Relaxed structures: Be2YN2Br

In Be2YN2Br, one Br atom in 4 was replaced by Se or Te. All runs used one cell of 24 atoms, in which the atoms and the lattice relaxed.

Se substituting for Br in Be2YN2Br (P-6m2), 1 in 4, relaxed in r2SCAN (VASP):
{"group": "P-6m2", "cell": {"a": 6.216, "c": 8.845}, "sites": [["Be", "2h", "1/3", "2/3", 0.2491], ["Be", "6n", 0.3351, 0.1675, 0.2531], ["Br", "3j", 0.3333, 0.1666, 0], ["N", "2g", 0, 0, 0.3226], ["N", "6n", 0.5008, 0.0015, 0.3223], ["Se", "1c", "1/3", "2/3", 0], ["Y", "1f", "2/3", "1/3", 0.5], ["Y", "3k", 0.1669, 0.3338, 0.5]]}

Se substituting for Br in Be2YN2Br (P-6m2), 1 in 4, relaxed in PBE (VASP):
{"group": "P-6m2", "cell": {"a": 6.203, "c": 8.92}, "sites": [["Be", "2h", "1/3", "2/3", 0.253], ["Be", "6n", 0.3346, 0.1673, 0.2564], ["Br", "3j", 0.3333, 0.1667, 0], ["N", "2g", 0, 0, 0.3213], ["N", "6n", 0.5006, 0.0012, 0.3208], ["Se", "1c", "1/3", "2/3", 0], ["Y", "1f", "2/3", "1/3", 0.5], ["Y", "3k", 0.1669, 0.3337, 0.5]]}

Te substituting for Br in Be2YN2Br (P-6m2), 1 in 4, relaxed in r2SCAN (VASP):
{"group": "P-6m2", "cell": {"a": 6.195, "c": 9.077}, "sites": [["Be", "2h", "1/3", "2/3", 0.2648], ["Be", "6n", 0.3338, 0.1669, 0.2593], ["Br", "3j", 0.3334, 0.1667, 0], ["N", "2g", 0, 0, 0.3211], ["N", "6n", 0.5009, 0.0018, 0.3234], ["Te", "1c", "1/3", "2/3", 0], ["Y", "1f", "2/3", "1/3", 0.5], ["Y", "3k", 0.1665, 0.333, 0.5]]}

Te substituting for Br in Be2YN2Br (P-6m2), 1 in 4, relaxed in PBE (VASP):
{"group": "P-6m2", "cell": {"a": 6.204, "c": 9.108}, "sites": [["Be", "2h", "1/3", "2/3", 0.2658], ["Be", "6n", 0.3337, 0.1669, 0.2609], ["Br", "3j", 0.3334, 0.1667, 0], ["N", "2g", 0, 0, 0.321], ["N", "6n", 0.5008, 0.0016, 0.3227], ["Te", "1c", "1/3", "2/3", 0], ["Y", "1f", "2/3", "1/3", 0.5], ["Y", "3k", 0.1665, 0.3331, 0.5]]}
